Relaxed structures from a DFT study of CNC(CH3)NC adsorbed on Ru(10-15)

They can include metastable forms and reference structures, such as a clean host or a free molecule. Learned potentials proposed many of the starting structures, and made any amorphous part.

A slab (C4H3N2Ru80), relaxed in rev-vdW-DF2 with the first 40 atoms held:
89
Lattice="12.5651 0 0 -1.1695 10.7792 0 0 0 25" pbc="T T F"
Ru 6.883 0.747 6
Ru 6.591 3.442 6
Ru 6.299 6.136 6
Ru 6.006 8.831 6
Ru 0.308 0.034 6.134
Ru 0.016 2.728 6.134
Ru -0.276 5.423 6.134
Ru -0.569 8.118 6.134
Ru 4.544 1.856 6.803
Ru 4.252 4.551 6.803
Ru 3.96 7.246 6.803
Ru 3.667 9.941 6.803
Ru 10.535 1.143 6.937
Ru 10.242 3.838 6.937
Ru 9.95 6.533 6.937
Ru 9.657 9.227 6.937
Ru 2.498 0.271 7.607
Ru 2.205 2.966 7.607
Ru 1.913 5.661 7.607
Ru 1.621 8.355 7.607
Ru 8.196 2.252 7.741
Ru 7.903 4.947 7.741
Ru 7.611 7.642 7.741
Ru 7.318 10.337 7.741
Ru 0.159 1.381 8.411
Ru -0.134 4.075 8.411
Ru -0.426 6.77 8.411
Ru -0.718 9.465 8.411
Ru 6.149 0.667 8.544
Ru 5.857 3.362 8.544
Ru 5.564 6.057 8.544
Ru 5.272 8.752 8.544
Ru 10.385 2.49 9.214
Ru 10.092 5.185 9.214
Ru 9.8 7.88 9.214
Ru 9.508 10.574 9.214
Ru 3.81 1.777 9.348
Ru 3.518 4.471 9.348
Ru 3.225 7.166 9.348
Ru 2.933 9.861 9.348
Ru 8.334 0.91 10.006
Ru 8.042 3.594 10.007
Ru 7.732 6.29 9.996
Ru 7.439 8.989 9.996
Ru 1.767 0.191 10.117
Ru 1.47 2.886 10.128
Ru 1.186 5.58 10.12
Ru 0.883 8.275 10.117
Ru 5.985 2.013 10.805
Ru 5.711 4.71 10.807
Ru 5.429 7.407 10.814
Ru 5.128 10.098 10.805
Ru 11.406 6.677 10.934
Ru 11.111 9.397 10.933
Ru 11.968 1.288 10.965
Ru 11.673 4.003 10.965
Ru 3.931 0.434 11.642
Ru 3.638 3.121 11.642
Ru 3.355 5.809 11.641
Ru 3.047 8.51 11.647
Ru 9.621 2.407 11.729
Ru 9.351 5.061 11.742
Ru 9.047 7.797 11.707
Ru 8.758 10.536 11.741
Ru 1.567 1.525 12.345
Ru 1.268 4.235 12.348
Ru 1.003 6.916 12.34
Ru 0.708 9.626 12.34
Ru 7.528 0.851 12.482
Ru 7.244 3.479 12.482
Ru 6.977 6.192 12.612
Ru 6.681 8.924 12.612
Ru 11.907 2.654 13.103
Ru 11.415 8.054 13.109
Ru 5.3 1.938 13.241
Ru 5.022 4.634 13.239
Ru 11.575 5.345 13.158
C 8.939 6.394 13.221
Ru 4.728 7.332 13.234
C 8.642 9.145 13.22
Ru 4.432 10.023 13.234
Ru 10.988 10.735 13.158
N 9.805 6.621 14.242
N 9.539 9.108 14.24
C 10.084 7.908 14.757
C 10.645 7.968 16.147
H 11.345 7.141 16.316
H 11.155 8.925 16.317
H 9.821 7.879 16.876

A slab (C4H3N2Ru80), relaxed in rev-vdW-DF2 with the first 40 atoms held:
89
Lattice="12.5651 0 0 -1.1695 10.7792 0 0 0 25" pbc="T T F"
Ru 6.883 0.747 6
Ru 6.591 3.442 6
Ru 6.299 6.136 6
Ru 6.006 8.831 6
Ru 0.308 0.034 6.134
Ru 0.016 2.728 6.134
Ru -0.276 5.423 6.134
Ru -0.569 8.118 6.134
Ru 4.544 1.856 6.803
Ru 4.252 4.551 6.803
Ru 3.96 7.246 6.803
Ru 3.667 9.941 6.803
Ru 10.535 1.143 6.937
Ru 10.242 3.838 6.937
Ru 9.95 6.533 6.937
Ru 9.657 9.227 6.937
Ru 2.498 0.271 7.607
Ru 2.205 2.966 7.607
Ru 1.913 5.661 7.607
Ru 1.621 8.355 7.607
Ru 8.196 2.252 7.741
Ru 7.903 4.947 7.741
Ru 7.611 7.642 7.741
Ru 7.318 10.337 7.741
Ru 0.159 1.381 8.411
Ru -0.134 4.075 8.411
Ru -0.426 6.77 8.411
Ru -0.718 9.465 8.411
Ru 6.149 0.667 8.544
Ru 5.857 3.362 8.544
Ru 5.564 6.057 8.544
Ru 5.272 8.752 8.544
Ru 10.385 2.49 9.214
Ru 10.092 5.185 9.214
Ru 9.8 7.88 9.214
Ru 9.508 10.574 9.214
Ru 3.81 1.777 9.348
Ru 3.518 4.471 9.348
Ru 3.225 7.166 9.348
Ru 2.933 9.861 9.348
Ru 8.343 0.902 10.009
Ru 8.053 3.596 10.005
Ru 7.748 6.29 10.01
Ru 7.446 8.999 9.989
Ru 1.77 0.189 10.116
Ru 1.478 2.887 10.113
Ru 1.188 5.582 10.124
Ru 0.889 8.273 10.121
Ru 5.995 2.024 10.794
Ru 5.695 4.699 10.794
Ru 5.402 7.411 10.813
Ru 5.099 10.097 10.786
Ru 11.976 1.299 10.943
Ru 11.68 3.993 10.931
Ru 11.396 6.706 10.955
Ru 11.11 9.387 10.951
Ru 3.347 5.822 11.646
Ru 3.041 8.505 11.642
Ru 3.928 0.432 11.665
Ru 9.626 2.398 11.74
Ru 3.641 3.122 11.655
Ru 9.341 5.09 11.732
Ru 9.09 7.733 11.668
Ru 8.795 10.529 11.77
Ru 1.591 1.526 12.328
Ru 1.281 4.234 12.327
Ru 0.989 6.924 12.342
Ru 0.707 9.611 12.338
Ru 7.519 0.837 12.47
Ru 7.268 3.521 12.467
Ru 7.01 6.143 12.504
Ru 6.734 8.933 12.594
Ru 11.894 2.673 13.085
Ru 11.606 5.321 13.091
Ru 11.279 8.068 13.149
Ru 11.075 10.775 13.115
Ru 5.324 1.938 13.234
Ru 5.015 4.596 13.237
C 8.641 9.095 13.187
Ru 4.428 10.05 13.23
Ru 4.794 7.323 13.288
C 6.693 7.568 14.094
N 9.391 8.566 14.206
N 7.514 7.399 15.104
C 8.785 7.804 15.173
H 10.035 6.288 15.996
C 9.641 7.283 16.277
H 10.494 7.946 16.469
H 9.044 7.153 17.189

A slab (C4H3N2Ru80), relaxed in rev-vdW-DF2 with the first 40 atoms held:
89
Lattice="12.5651 0 0 -1.1695 10.7792 0 0 0 25" pbc="T T F"
Ru 6.883 0.747 6
Ru 6.591 3.442 6
Ru 6.299 6.136 6
Ru 6.006 8.831 6
Ru 0.308 0.034 6.134
Ru 0.016 2.728 6.134
Ru -0.276 5.423 6.134
Ru -0.569 8.118 6.134
Ru 4.544 1.856 6.803
Ru 4.252 4.551 6.803
Ru 3.96 7.246 6.803
Ru 3.667 9.941 6.803
Ru 10.535 1.143 6.937
Ru 10.242 3.838 6.937
Ru 9.95 6.533 6.937
Ru 9.657 9.227 6.937
Ru 2.498 0.271 7.607
Ru 2.205 2.966 7.607
Ru 1.913 5.661 7.607
Ru 1.621 8.355 7.607
Ru 8.196 2.252 7.741
Ru 7.903 4.947 7.741
Ru 7.611 7.642 7.741
Ru 7.318 10.337 7.741
Ru 0.159 1.381 8.411
Ru -0.134 4.075 8.411
Ru -0.426 6.77 8.411
Ru -0.718 9.465 8.411
Ru 6.149 0.667 8.544
Ru 5.857 3.362 8.544
Ru 5.564 6.057 8.544
Ru 5.272 8.752 8.544
Ru 10.385 2.49 9.214
Ru 10.092 5.185 9.214
Ru 9.8 7.88 9.214
Ru 9.508 10.574 9.214
Ru 3.81 1.777 9.348
Ru 3.518 4.471 9.348
Ru 3.225 7.166 9.348
Ru 2.933 9.861 9.348
Ru 8.352 0.907 10.008
Ru 8.046 3.6 10.001
Ru 7.742 6.293 9.976
Ru 7.461 8.989 10.001
Ru 1.766 0.194 10.116
Ru 1.468 2.883 10.113
Ru 1.188 5.58 10.129
Ru 0.887 8.277 10.122
Ru 5.994 2.01 10.798
Ru 5.696 4.711 10.799
Ru 5.402 7.401 10.8
Ru 5.118 10.104 10.795
Ru 11.966 1.298 10.94
Ru 11.687 4.002 10.945
Ru 11.41 6.69 10.921
Ru 11.101 9.38 10.944
Ru 3.618 3.109 11.624
Ru 3.028 8.51 11.63
Ru 3.931 0.428 11.651
Ru 9.622 2.416 11.74
Ru 9.369 5.098 11.71
Ru 3.342 5.821 11.651
Ru 9.076 7.811 11.71
Ru 8.745 10.483 11.741
Ru 1.568 1.53 12.331
Ru 1.306 4.215 12.332
Ru 0.987 6.925 12.34
Ru 0.709 9.635 12.335
Ru 7.554 0.82 12.468
Ru 7.251 3.47 12.46
Ru 6.657 8.948 12.46
Ru 7.038 6.218 12.572
Ru 11.901 2.662 13.082
Ru 11.534 5.367 13.112
Ru 11.255 8.009 13.107
Ru 11.016 10.736 13.084
Ru 5.318 1.947 13.23
Ru 4.438 10.018 13.227
Ru 5.048 4.636 13.281
Ru 4.759 7.337 13.286
C 9.679 6.504 13.367
N 8.473 6.37 14.021
C 5.996 6.098 14.396
C 8.051 6.32 15.312
N 6.736 6.176 15.486
H 9.779 5.625 16.361
C 9.023 6.424 16.435
H 9.564 7.383 16.391
H 8.499 6.344 17.393

A slab (C4H3N2Ru80), relaxed in rev-vdW-DF2 with the first 40 atoms held:
89
Lattice="12.5651 0 0 -1.1695 10.7792 0 0 0 25" pbc="T T F"
Ru 6.883 0.747 6
Ru 6.591 3.442 6
Ru 6.299 6.136 6
Ru 6.006 8.831 6
Ru 0.308 0.034 6.134
Ru 0.016 2.728 6.134
Ru -0.276 5.423 6.134
Ru -0.569 8.118 6.134
Ru 4.544 1.856 6.803
Ru 4.252 4.551 6.803
Ru 3.96 7.246 6.803
Ru 3.667 9.941 6.803
Ru 10.535 1.143 6.937
Ru 10.242 3.838 6.937
Ru 9.95 6.533 6.937
Ru 9.657 9.227 6.937
Ru 2.498 0.271 7.607
Ru 2.205 2.966 7.607
Ru 1.913 5.661 7.607
Ru 1.621 8.355 7.607
Ru 8.196 2.252 7.741
Ru 7.903 4.947 7.741
Ru 7.611 7.642 7.741
Ru 7.318 10.337 7.741
Ru 0.159 1.381 8.411
Ru -0.134 4.075 8.411
Ru -0.426 6.77 8.411
Ru -0.718 9.465 8.411
Ru 6.149 0.667 8.544
Ru 5.857 3.362 8.544
Ru 5.564 6.057 8.544
Ru 5.272 8.752 8.544
Ru 10.385 2.49 9.214
Ru 10.092 5.185 9.214
Ru 9.8 7.88 9.214
Ru 9.508 10.574 9.214
Ru 3.81 1.777 9.348
Ru 3.518 4.471 9.348
Ru 3.225 7.166 9.348
Ru 2.933 9.861 9.348
Ru 8.318 0.889 9.993
Ru 8.022 3.612 9.994
Ru 7.754 6.297 10.005
Ru 7.462 8.987 10.005
Ru 1.766 0.187 10.125
Ru 1.479 2.886 10.131
Ru 1.182 5.586 10.124
Ru 0.885 8.274 10.12
Ru 6.016 2.017 10.835
Ru 5.711 4.712 10.817
Ru 5.416 7.405 10.808
Ru 5.127 10.099 10.817
Ru 11.997 1.308 10.927
Ru 11.706 3.989 10.926
Ru 11.387 6.68 10.954
Ru 11.09 9.393 10.955
Ru 9.656 2.411 11.635
Ru 3.916 0.427 11.651
Ru 3.629 3.123 11.653
Ru 9.352 5.108 11.738
Ru 3.333 5.8 11.657
Ru 9.04 7.797 11.739
Ru 3.044 8.519 11.651
Ru 8.765 10.491 11.739
Ru 1.585 1.519 12.345
Ru 1.291 4.243 12.342
Ru 0.995 6.935 12.34
Ru 0.699 9.607 12.342
Ru 6.952 6.236 12.481
Ru 6.662 8.876 12.484
Ru 7.577 0.81 12.556
Ru 7.283 3.531 12.558
Ru 11.729 2.636 13.119
Ru 11.543 5.296 13.107
Ru 11.315 8.043 13.091
Ru 10.946 10.777 13.108
Ru 5.249 1.934 13.244
Ru 5.004 4.642 13.242
Ru 4.71 7.328 13.23
Ru 4.42 10.015 13.239
C 10.214 1.095 13.352
C 9.922 3.821 13.352
N 9.133 1.132 14.2
N 8.875 3.557 14.202
C 8.544 2.295 14.623
H 7.081 1.233 15.791
C 7.61 2.195 15.792
H 6.898 3.031 15.798
H 8.209 2.251 16.718
